Relaxed structures from a DFT study of an O vacancy near the interface of amorphous Al2O3 on amorphous InGaZn4O7

They can include metastable forms and reference structures, such as a clean host or a free molecule. Learned potentials proposed many of the starting structures, and made any amorphous part.

A reaction's end (Al52Ga11HIn11O154Zn44, charge +1), relaxed in r2SCAN:
273
Lattice="11 0 0 0 11 0 0 0 25.5228" pbc="T T T"
Al 3.623 1.349 0.043
Zn 3.547 4.371 0.068
Zn 0.561 1.328 0.226
O 5.502 3.873 0.173
O 8.58 7.755 0.177
Al 10.681 4.573 0.356
Zn 2.243 6.964 0.385
Zn 5.096 8.631 0.399
Ga 6.648 0.5 0.522
Zn 10.527 7.894 0.468
O 7.031 9.734 0.577
In 7.578 5.821 0.685
O 3.207 8.826 0.791
Zn 8.617 2.309 1.419
O 2.99 5.595 1.444
O 6.017 7.201 1.439
O 3.945 1.88 1.698
O 10.422 1.561 1.839
O 6.875 1.374 2.121
O 7.759 3.987 2.069
O 10.851 4.473 2.144
O 0.872 7.603 2.091
In 7.755 8.459 2.132
In 5.697 3.2 2.285
Zn 4.461 6.521 2.39
Zn 1.351 5.698 2.591
O 8.696 6.601 2.563
Zn 2.361 8.903 2.644
Zn 10.728 10.903 2.817
O 9.546 9.369 2.968
O 1.678 10.69 3.021
Ga 3.05 0.963 3.057
Zn 0.333 2.783 3.179
O 4.874 4.886 3.335
Zn 10.495 7.694 3.545
In 8.944 4.826 3.65
O 3.799 7.914 3.625
O 6.954 9.59 3.661
O 2.165 2.447 3.806
O 4.413 10.989 3.811
Zn 6.324 0.625 3.85
O 5.48 2.515 4.394
Zn 5.255 8.979 4.449
O 1.949 5.478 4.454
Ga 8.652 10.028 4.614
O 10.205 3.383 4.716
In 3.425 3.859 4.681
O 10.287 0.181 4.802
Zn 5.736 5.781 4.843
O 0.939 8.393 4.846
O 9.956 6.324 5.047
Zn 2.616 7.307 5.087
O 7.563 5.039 5.278
Zn 1.02 10.34 5.253
O 7.67 0.449 5.362
O 6.359 7.409 5.586
Zn 4.327 0.587 5.677
In 0.377 4.846 5.763
O 8.931 8.659 5.816
Zn 9.444 1.596 5.916
Ga 8.135 6.881 5.927
O 4.65 4.685 6.104
O 2.471 0.295 6.155
In 6.461 3.27 6.177
O 5.036 9.785 6.216
In 10.769 7.976 6.607
O 1.847 3.609 6.659
O 3.281 7.735 6.841
Zn 6.642 10.814 6.912
O 5.423 1.488 7.043
Zn 1.536 1.678 7.015
O 8.22 2.505 7.132
Zn 5.378 8.174 7.256
Zn 2.898 9.639 7.347
O 0.587 6.195 7.441
O 0.809 9.553 7.418
O 10.727 1.516 7.595
O 8.745 6.91 7.751
Zn 4.695 5.15 7.985
O 6.261 4.064 8.212
Zn 2.356 6.832 8.239
O 6.755 9.629 8.43
Zn 9.721 2.904 8.534
Ga 1.99 3.87 8.516
Zn 4.253 1.216 8.565
O 5.612 6.784 8.56
Zn 0.064 10.861 8.626
Zn 7.009 2.364 8.762
O 2.587 2.156 8.893
Zn 7.309 5.652 8.854
O 3.87 10.331 8.905
Zn 10.257 5.773 8.958
O 3.129 5.154 9.137
In 8.349 8.527 9.164
O 8.811 4.508 9.335
O 0.413 4.044 9.414
O 9.529 10.162 9.681
O 5.708 1.42 9.924
O 2.35 7.752 9.872
O 8.564 2.078 10.062
Zn 5.699 10.252 10.076
O 10.434 7.2 10.272
O 1.153 10.996 10.259
Zn 5.534 7.318 10.415
O 7.538 7.11 10.461
In 2.844 9.652 10.644
Ga 8.556 0.397 10.787
In 2.137 1.737 10.956
Ga 8.428 3.728 11.083
Ga 1.071 7.318 11.087
Zn 3.453 5.153 11.199
Ga 5.422 2.525 11.349
O 6.605 3.959 11.323
O 4.746 8.874 11.254
O 7.196 10.353 11.337
Zn 0.407 4.448 11.363
Zn 10.78 10.011 11.433
O 3.721 3.235 11.556
O 3.496 0.366 11.763
O 9.607 4.983 11.833
Zn 9.002 7.022 11.769
O 4.907 6.176 11.957
O 0.722 2.704 12.142
O 1.692 5.816 12.068
O 1.237 8.869 12.076
O 9.75 0.465 12.169
Zn 6.468 5.356 12.736
O 9.467 8.706 12.71
O 8.441 2.703 12.877
Zn 4.666 7.869 12.976
Zn 7.776 9.61 13.023
O 5.647 1.659 13.092
Ga 10.165 2.027 13.09
Al 4.134 0.59 13.357
O 7.985 6.261 13.605
Zn 9.659 5.315 13.777
Zn 0.112 8.758 13.8
Zn 4.279 3.315 13.94
Al 1.948 6.092 14.018
O 2.962 7.566 13.967
Ga 7.09 2.477 14.087
Zn 1.557 2.698 14.101
O 6.261 8.3 14.103
O 3.189 1.697 14.246
O 2.713 4.464 14.214
O 0.181 6.738 14.216
O 6.15 4.118 14.306
O 4.136 10.024 14.264
O 0.186 1.244 14.36
O 10.53 3.75 14.362
O 7.131 10.594 14.612
Al 2.61 9.099 14.719
Al 7.5 7.308 14.963
Al 5.694 9.716 15.217
Al 0.279 10.928 15.419
O 7.724 1.879 15.747
O 8.914 7.863 15.872
Al 8.042 0.17 15.964
Al 5.863 4.758 16.039
O 1.748 5.951 15.977
Al 0.152 6.699 16.032
O 9.651 10.457 15.978
O 4.565 3.257 16.107
Al 10.734 3.771 16.083
Al 2.903 4.42 16.097
O 4.302 5.701 16.105
O 1.462 3.211 16.224
O 6.789 6.355 16.251
O 10.049 5.415 16.547
O 2.827 9.06 16.518
O 5.202 0.128 16.555
O 6.137 8.846 16.707
H 3.243 9.906 16.76
O 1.018 0.383 16.873
O 7.37 4.146 16.96
Al 9.661 8.972 16.957
Al 4.803 1.798 17.063
O 0.263 8.174 17.056
O 9.838 2.822 17.202
Al 1.587 1.89 17.431
Al 7.932 2.534 17.491
Al 8.503 5.382 17.507
Al 3.617 6.197 17.652
O 7.65 10.949 17.703
Al 6.405 7.43 17.816
O 3.265 1.548 17.929
O 3.025 4.566 17.954
Al 1.708 8.679 18.043
Al 5.993 10.218 17.979
O 6.133 2.325 18.175
O 5.111 6.424 18.541
O 7.797 6.605 18.591
O 2.538 7.226 18.552
O 9.44 9.428 18.659
O 1.053 2.793 18.873
O 2.258 10.115 18.881
O 9.173 4.548 19.042
O 8.742 1.871 19.053
Al 10.171 3.027 19.069
O 5.946 8.785 19.088
Al 8.876 0.112 19.219
Al 3.341 0.434 19.314
O 5.084 0.133 19.356
Al 2.431 3.957 19.471
Al 5.754 3.047 19.721
O 0.762 8.463 19.883
O 1.198 5.226 20.014
Al 10.014 8.481 20.021
O 3.93 3.032 20.121
O 6.506 4.617 20.102
Al 8.242 5.591 20.148
Al 5.277 5.866 20.207
O 10.664 0.269 20.254
Al 2.17 6.852 20.314
Al 1.179 10.197 20.425
O 9.443 6.936 20.463
Al 5.043 8.611 20.595
O 7.741 10.77 20.558
O 3.619 5.58 20.674
O 2.429 0.486 20.832
Al 6.103 0.312 20.906
O 10.532 3.05 20.908
O 3.307 8.292 20.963
O 5.913 2.042 21.163
O 5.895 7.153 21.236
Al 0.561 4.391 21.421
O 9.541 9.158 21.603
Al 10.73 1.454 21.657
O 5.276 9.953 21.683
Al 4.279 2.599 21.878
O 2.168 3.748 22.033
O 8.373 5.549 22.017
O 1.807 6.621 22.107
Al 9.044 7.293 22.179
Al 8.43 10.466 22.215
O 0.973 10.008 22.322
O 9.219 1.132 22.497
Al 3.289 5.313 22.532
Al 2.344 0.31 22.616
Al 2.961 8.056 22.75
O 3.971 1.123 22.801
O 4.72 4.071 22.815
O 1.042 1.594 22.942
O 6.839 0.297 22.986
O 10.773 4.806 22.962
O 7.653 7.937 23.016
Al 5.985 7.22 23.122
O 4.208 6.822 23.165
O 10.443 7.482 23.273
O 7.545 3.373 23.397
Al 8.938 4.585 23.351
Al 10.643 9.285 23.386
Al 5.07 10.537 23.413
Al 7.893 1.65 23.546
O 3.254 9.824 23.495
Al 0.817 6.343 23.667
Al 1.629 3.25 23.773
O 8.997 9.941 23.873
Al 6.038 4.209 24.021
O 2.268 5.077 24.081
O 5.763 8.854 24.113
O 6.546 5.87 24.222
O 1.936 7.841 24.223
Al 7.731 8.892 24.563
O 3.022 2.731 24.742
Al 2.131 9.554 25.027
O 5.05 0.395 25.101
O 0.395 3.153 25.114
O 9.072 4.728 25.132
O 0.312 9.524 25.088
O 8.017 1.47 25.272
O 0.344 6.137 25.433
O 2.179 0.318 25.482

A reaction's end (Al52Ga11HIn11O154Zn44, charge +1), relaxed in HSE06:
273
Lattice="11 0 0 0 11 0 0 0 25.5228" pbc="T T T"
Al 3.632 1.345 0.016
Zn 3.571 4.38 0.039
Zn 0.571 1.346 0.171
O 5.519 3.877 0.159
O 8.573 7.759 0.167
Al 10.7 4.587 0.325
Zn 2.255 6.965 0.347
Zn 10.529 7.903 0.424
Zn 5.101 8.636 0.366
Ga 6.654 0.496 0.494
O 7.017 9.729 0.562
In 7.588 5.83 0.663
O 3.21 8.837 0.764
Zn 8.624 2.307 1.393
O 3.004 5.609 1.419
O 6.021 7.205 1.417
O 3.962 1.869 1.673
O 10.441 1.566 1.808
O 6.878 1.366 2.095
O 7.779 3.988 2.05
O 10.878 4.481 2.107
O 0.874 7.605 2.092
In 7.752 8.454 2.105
In 5.732 3.202 2.25
Zn 4.468 6.529 2.37
Zn 1.369 5.705 2.563
O 8.668 6.593 2.55
Zn 2.373 8.899 2.597
Zn 10.692 10.906 2.761
O 9.539 9.359 2.948
Ga 3.062 0.973 3.024
O 1.677 10.693 3.022
Zn 0.336 2.803 3.151
O 4.884 4.881 3.295
Zn 10.497 7.697 3.53
In 8.942 4.829 3.632
O 3.796 7.916 3.619
O 6.962 9.587 3.63
O 4.396 0.021 3.832
Zn 6.31 0.649 3.844
O 2.183 2.449 3.789
O 5.547 2.547 4.346
O 1.961 5.471 4.442
Zn 5.29 8.949 4.426
In 3.448 3.869 4.604
Ga 8.644 10.009 4.592
O 10.216 3.415 4.682
O 10.273 0.172 4.768
Zn 5.764 5.724 4.825
O 0.938 8.409 4.862
O 9.963 6.329 5.023
Zn 2.615 7.316 5.082
Zn 1.057 10.365 5.07
O 7.584 5.021 5.276
O 7.668 0.422 5.354
O 6.354 7.375 5.551
Zn 4.236 0.475 5.713
In 0.387 4.85 5.735
O 8.926 8.645 5.803
Zn 9.405 1.532 5.938
Ga 8.132 6.867 5.899
O 4.63 4.647 6.069
O 2.377 0.218 6.204
In 6.437 3.229 6.168
O 5.057 9.74 6.189
In 10.763 7.972 6.58
O 1.775 3.584 6.688
O 3.223 7.721 6.869
Zn 6.608 10.805 6.891
O 5.351 1.463 7.003
Zn 1.483 1.664 7.021
O 8.178 2.466 7.14
Zn 5.297 8.117 7.201
O 0.548 6.179 7.424
Zn 2.758 9.595 7.431
O 10.679 1.447 7.618
O 0.763 9.39 7.626
O 8.707 6.891 7.731
Zn 4.649 5.122 7.955
O 6.229 4.05 8.18
Zn 2.284 6.837 8.287
O 6.756 9.668 8.439
Zn 9.689 2.861 8.546
Ga 1.946 3.846 8.532
O 5.563 6.76 8.522
Zn 4.213 1.213 8.556
Zn 0.026 10.814 8.664
Zn 6.979 2.374 8.783
Zn 7.287 5.629 8.801
O 2.531 2.128 8.911
Zn 10.234 5.735 8.939
O 3.825 10.322 8.919
O 3.088 5.139 9.125
In 8.306 8.511 9.1
O 8.774 4.475 9.347
O 0.376 4.019 9.433
O 9.478 10.112 9.714
O 5.655 1.437 9.91
O 2.348 7.742 9.954
Zn 5.67 10.255 10.044
O 8.544 2.041 10.081
O 10.455 7.088 10.313
O 1.159 10.948 10.3
O 7.499 7.089 10.373
Zn 5.496 7.278 10.377
In 2.848 9.634 10.675
Ga 8.523 0.361 10.806
In 2.136 1.7 10.982
Ga 8.41 3.677 11.087
Ga 1.068 7.276 11.142
Zn 3.45 5.106 11.216
O 4.747 8.847 11.238
Ga 5.393 2.477 11.384
O 6.602 3.886 11.381
Zn 0.387 4.424 11.382
Zn 10.761 9.981 11.41
O 7.086 10.463 11.367
O 3.692 3.185 11.518
Zn 8.921 6.889 11.675
O 3.461 0.315 11.829
O 9.572 4.92 11.866
O 4.925 6.141 11.945
O 0.707 2.669 12.147
O 1.699 5.769 12.101
O 9.731 0.404 12.176
O 1.065 8.793 12.203
O 9.21 8.628 12.571
Zn 6.436 5.289 12.786
O 8.492 2.671 12.935
Zn 4.721 7.846 12.956
Zn 7.596 9.59 12.987
O 5.63 1.642 13.134
Ga 10.194 1.936 13.087
Al 4.119 0.563 13.412
O 7.975 6.21 13.641
Zn 10.713 8.329 13.611
Zn 9.531 5.118 13.823
O 2.994 7.565 13.899
Al 2.026 6.071 14.048
Ga 7.119 2.412 14.122
Zn 1.568 2.731 14.129
Zn 4.321 3.253 14.083
O 6.296 8.326 14.117
O 0.272 1.169 14.321
O 3.177 1.677 14.283
O 2.75 4.44 14.255
O 0.253 6.658 14.305
O 4.227 10.022 14.344
O 10.59 3.723 14.447
O 6.193 4.06 14.354
O 7.197 10.636 14.618
H 1.36 9.746 14.901
Al 7.541 7.323 14.975
Al 2.932 8.937 14.957
Al 5.782 9.774 15.282
Al 0.326 0.101 15.608
O 7.816 1.881 15.776
O 9.024 7.884 15.792
O 9.732 10.436 15.939
Al 8.11 0.171 15.986
O 4.363 5.677 16.045
O 1.873 5.998 16.034
Al 5.919 4.773 16.068
Al 0.258 6.697 16.107
O 4.603 3.231 16.17
Al 10.807 3.811 16.163
Al 3 4.406 16.165
O 6.816 6.38 16.244
O 1.523 3.247 16.28
O 5.348 0.161 16.573
O 10.137 5.451 16.643
O 3.167 8.502 16.595
O 6.352 8.89 16.709
O 7.429 4.16 16.967
O 0.369 8.258 16.983
Al 9.728 8.969 16.955
O 0.938 0.554 17.081
Al 4.863 1.779 17.133
O 9.877 2.886 17.255
Al 7.987 2.543 17.526
Al 3.515 6.42 17.459
Al 1.657 2.015 17.569
Al 8.566 5.361 17.571
O 7.759 10.972 17.725
Al 6.419 7.448 17.808
Al 1.937 8.671 17.855
O 3.312 1.527 17.962
O 3.084 4.685 17.964
Al 6.094 10.234 17.997
O 6.197 2.342 18.208
O 5.025 6.548 18.46
O 7.79 6.597 18.575
O 2.411 7.189 18.61
O 9.514 9.417 18.656
O 2.232 10.052 18.854
O 1.105 2.934 18.953
O 8.807 1.882 19.073
Al 10.208 3.064 19.12
O 9.167 4.561 19.113
O 5.992 8.808 19.085
Al 8.96 0.126 19.244
O 5.117 0.134 19.337
Al 3.357 0.341 19.278
Al 2.53 4.175 19.54
Al 5.765 3.087 19.73
O 3.971 3.088 20.124
O 6.465 4.684 20.059
O 1.139 5.297 20.066
Al 5.203 5.917 20.1
O 0.747 8.414 20.12
Al 10.018 8.497 20.065
Al 8.188 5.622 20.167
O 10.685 0.252 20.259
Al 2.033 6.954 20.333
Al 1.191 10.149 20.432
O 9.352 6.988 20.467
O 3.575 5.562 20.633
Al 5.057 8.626 20.576
O 7.775 10.79 20.552
O 2.459 0.421 20.801
Al 6.132 0.332 20.887
O 10.53 3.029 20.95
O 3.326 8.317 20.965
O 5.942 2.061 21.154
O 5.87 7.144 21.195
Al 0.56 4.373 21.421
O 9.537 9.181 21.638
Al 10.758 1.426 21.67
O 5.306 9.971 21.659
Al 4.305 2.615 21.858
O 2.177 3.774 22.025
O 8.373 5.552 22.026
O 1.842 6.639 22.132
Al 9.039 7.297 22.19
Al 8.427 10.479 22.224
O 0.957 10.073 22.355
O 9.246 1.123 22.517
Al 3.287 5.327 22.508
Al 2.363 0.319 22.588
Al 2.99 8.059 22.74
O 3.982 1.136 22.771
O 4.725 4.076 22.816
O 1.081 1.617 22.927
O 6.85 0.315 22.97
O 10.782 4.825 22.957
O 7.643 7.935 23.005
Al 5.988 7.21 23.088
O 4.223 6.817 23.153
Al 8.957 4.589 23.344
O 10.447 7.494 23.268
O 7.563 3.379 23.396
Al 10.631 9.304 23.372
Al 5.078 10.549 23.383
Al 7.907 1.657 23.534
O 3.267 9.838 23.474
Al 0.827 6.356 23.647
Al 1.654 3.268 23.755
O 8.979 9.942 23.887
Al 6.051 4.216 24.005
O 2.284 5.087 24.078
O 5.764 8.86 24.084
O 6.55 5.875 24.216
O 1.949 7.865 24.207
Al 7.714 8.887 24.548
O 3.024 2.733 24.74
Al 2.13 9.566 24.993
O 5.06 0.402 25.073
O 0.402 3.169 25.079
O 9.085 4.742 25.122
O 0.311 9.533 25.078
O 8.02 1.469 25.256
O 0.358 6.154 25.414
O 2.186 0.319 25.478

A reaction's end (Al52Ga11HIn11O154Zn44, charge +1), relaxed in HSE06:
273
Lattice="11 0 0 0 11 0 0 0 25.5228" pbc="T T T"
Al 3.624 1.34 0.022
Zn 3.569 4.375 0.039
Zn 0.565 1.341 0.174
O 5.516 3.871 0.16
O 8.569 7.758 0.173
Al 10.693 4.585 0.328
Zn 2.257 6.952 0.335
Zn 10.527 7.896 0.425
Zn 5.097 8.635 0.37
Ga 6.65 0.495 0.497
O 7.01 9.726 0.57
In 7.585 5.829 0.661
O 3.203 8.825 0.758
Zn 8.625 2.305 1.399
O 3.006 5.605 1.42
O 6.025 7.202 1.418
O 3.963 1.863 1.679
O 10.441 1.564 1.817
O 6.879 1.364 2.1
O 7.779 3.988 2.054
O 10.875 4.48 2.111
O 0.871 7.598 2.094
In 7.753 8.453 2.111
In 5.732 3.198 2.252
Zn 4.472 6.522 2.366
Zn 1.371 5.699 2.562
O 8.677 6.596 2.559
Zn 2.369 8.894 2.588
Zn 10.695 10.906 2.772
Ga 3.067 0.968 3.032
O 9.54 9.36 2.96
O 1.68 10.69 3.025
Zn 0.343 2.802 3.154
O 4.895 4.881 3.303
Zn 10.494 7.689 3.528
In 8.949 4.827 3.635
O 3.805 7.918 3.604
O 6.966 9.581 3.642
O 4.408 0.016 3.833
Zn 6.323 0.642 3.845
O 2.191 2.449 3.793
O 5.545 2.541 4.358
O 1.966 5.459 4.443
Zn 5.281 8.959 4.429
In 3.463 3.863 4.611
Ga 8.648 10.003 4.605
O 10.228 3.419 4.685
O 10.28 0.168 4.783
Zn 5.774 5.73 4.833
O 0.95 8.403 4.855
O 9.965 6.33 5.035
Zn 2.624 7.304 5.055
Zn 1.067 10.362 5.074
O 7.592 5.015 5.281
O 7.671 0.416 5.367
O 6.375 7.376 5.566
Zn 4.265 0.504 5.71
In 0.396 4.843 5.742
O 8.94 8.648 5.824
Ga 8.153 6.864 5.911
Zn 9.417 1.511 5.965
O 4.643 4.649 6.077
O 2.402 0.238 6.175
In 6.459 3.232 6.172
O 5.054 9.743 6.197
In 10.786 7.985 6.58
O 1.783 3.572 6.706
O 3.269 7.702 6.828
Zn 6.61 10.801 6.904
O 5.373 1.473 7.018
Zn 1.481 1.648 7.014
O 8.204 2.472 7.147
Zn 5.336 8.114 7.212
O 0.556 6.184 7.418
Zn 2.808 9.588 7.363
O 0.802 9.421 7.591
O 10.696 1.433 7.655
O 8.714 6.894 7.75
Zn 4.681 5.119 7.965
O 6.253 4.044 8.185
Zn 2.33 6.783 8.21
O 5.606 6.756 8.549
O 6.765 9.665 8.453
Zn 4.234 1.224 8.571
Zn 9.71 2.869 8.561
Ga 1.962 3.817 8.551
Zn 0.058 10.792 8.702
Zn 7.005 2.374 8.79
Zn 7.308 5.633 8.816
Zn 10.23 5.757 8.939
O 3.851 10.33 8.858
O 2.527 2.096 8.951
O 3.115 5.11 9.124
In 8.325 8.523 9.119
O 0.385 4.042 9.429
O 8.789 4.49 9.358
O 9.505 10.115 9.735
O 2.38 7.723 9.848
O 5.692 1.419 9.929
O 8.557 2.065 10.092
Zn 5.734 10.269 10.089
O 10.462 7.16 10.29
O 7.558 7.133 10.446
Zn 5.554 7.28 10.406
O 1.139 10.874 10.385
In 2.897 9.627 10.571
Ga 8.566 0.387 10.811
In 2.14 1.667 11.02
Ga 1.112 7.193 11.01
Ga 8.422 3.715 11.11
Zn 3.492 5.099 11.227
O 4.767 8.858 11.214
Ga 5.424 2.491 11.386
O 6.604 3.928 11.362
Zn 0.395 4.397 11.385
O 7.186 10.401 11.391
O 3.719 3.185 11.536
Zn 10.745 9.945 11.522
O 3.508 0.298 11.788
Zn 9.003 6.994 11.757
O 9.606 4.962 11.861
O 4.928 6.177 11.978
O 1.714 5.766 12.067
O 1.364 8.708 12.117
O 9.747 0.449 12.202
O 0.72 2.659 12.153
O 9.522 8.71 12.682
Zn 6.475 5.331 12.784
H 1.998 8.346 12.819
O 8.461 2.692 12.911
Zn 4.755 7.907 12.966
Zn 7.807 9.639 13.041
O 5.651 1.643 13.125
Ga 10.174 2.001 13.125
Al 4.141 0.56 13.383
O 8.008 6.289 13.609
Zn 9.662 5.298 13.813
O 2.896 7.651 13.829
Zn 4.305 3.277 14.033
Zn 10.946 8.706 14.018
Ga 7.112 2.447 14.124
Zn 1.559 2.702 14.149
Al 1.981 6.079 14.059
O 6.315 8.347 14.106
O 3.183 1.683 14.223
O 2.731 4.458 14.235
O 6.178 4.092 14.336
O 0.218 6.707 14.265
O 4.196 10.015 14.321
O 0.206 1.227 14.381
O 10.556 3.75 14.403
O 7.209 10.626 14.628
Al 7.54 7.343 14.981
Al 2.785 9.033 14.958
Al 5.765 9.772 15.264
Al 0.327 10.955 15.487
O 7.77 1.893 15.78
O 9.013 7.895 15.817
Al 8.08 0.188 16.017
O 4.336 5.694 16.032
O 1.839 6.008 15.998
O 9.692 10.473 16.023
O 4.581 3.24 16.142
Al 10.771 3.785 16.123
Al 2.974 4.409 16.139
Al 5.896 4.783 16.056
Al 0.217 6.707 16.092
O 1.499 3.238 16.247
O 6.803 6.383 16.228
O 5.33 0.167 16.552
O 10.108 5.434 16.6
O 3.095 8.557 16.566
O 6.313 8.888 16.704
O 1.054 0.444 16.921
O 7.401 4.167 16.967
Al 9.705 8.981 16.991
Al 4.844 1.787 17.113
O 0.315 8.209 17.068
O 9.854 2.868 17.235
Al 1.631 1.944 17.489
Al 7.959 2.552 17.529
Al 3.512 6.402 17.473
Al 8.552 5.362 17.554
Al 6.406 7.447 17.803
O 7.707 10.982 17.75
O 3.297 1.534 17.949
O 3.054 4.682 17.937
Al 1.902 8.685 17.859
Al 6.052 10.232 17.99
O 6.167 2.351 18.204
O 5.027 6.521 18.453
O 7.781 6.596 18.566
O 2.424 7.204 18.605
O 9.474 9.426 18.686
O 1.087 2.878 18.891
O 2.207 10.059 18.872
O 8.789 1.885 19.072
Al 10.203 3.053 19.099
O 9.164 4.559 19.093
O 5.96 8.801 19.079
O 5.088 0.13 19.335
Al 8.922 0.127 19.251
Al 3.33 0.357 19.278
Al 2.498 4.125 19.491
Al 5.741 3.087 19.73
O 1.145 5.261 20.048
O 3.942 3.084 20.112
O 6.458 4.678 20.063
Al 5.2 5.915 20.106
O 0.739 8.405 20.127
Al 10.011 8.497 20.073
Al 8.186 5.615 20.158
O 10.67 0.247 20.263
Al 2.042 6.937 20.326
Al 1.179 10.145 20.442
O 9.34 6.986 20.465
O 3.571 5.567 20.634
Al 5.041 8.629 20.58
O 7.751 10.796 20.566
O 2.443 0.433 20.81
Al 6.105 0.334 20.881
O 10.544 3.021 20.929
O 3.313 8.314 20.969
O 5.905 2.06 21.153
O 5.863 7.149 21.198
Al 0.569 4.36 21.422
O 9.523 9.179 21.646
Al 10.747 1.423 21.669
O 5.292 9.973 21.664
Al 4.261 2.619 21.858
O 2.185 3.753 22.036
O 8.371 5.542 22.022
O 1.829 6.62 22.124
Al 9.027 7.29 22.19
Al 8.412 10.48 22.23
O 0.947 10.068 22.361
O 9.234 1.125 22.518
Al 3.283 5.324 22.505
Al 2.349 0.318 22.596
Al 2.978 8.056 22.739
O 3.964 1.139 22.784
O 4.716 4.074 22.816
O 1.063 1.613 22.937
O 6.838 0.316 22.985
O 10.782 4.808 22.955
O 7.636 7.926 23.012
Al 5.978 7.209 23.091
O 4.212 6.816 23.155
Al 8.952 4.582 23.342
O 10.436 7.484 23.267
O 7.557 3.376 23.399
Al 10.618 9.297 23.372
Al 5.069 10.551 23.388
Al 7.898 1.655 23.541
O 3.258 9.834 23.477
Al 0.818 6.349 23.644
Al 1.643 3.264 23.765
O 8.968 9.941 23.892
Al 6.044 4.211 24.003
O 2.278 5.084 24.079
O 5.758 8.858 24.088
O 6.538 5.871 24.218
O 1.935 7.859 24.2
Al 7.706 8.883 24.552
O 3.01 2.728 24.754
Al 2.121 9.56 24.991
O 5.052 0.397 25.081
O 0.392 3.165 25.088
O 9.08 4.742 25.12
O 0.302 9.526 25.078
O 8.017 1.469 25.263
O 0.353 6.149 25.414
O 2.179 0.311 25.485
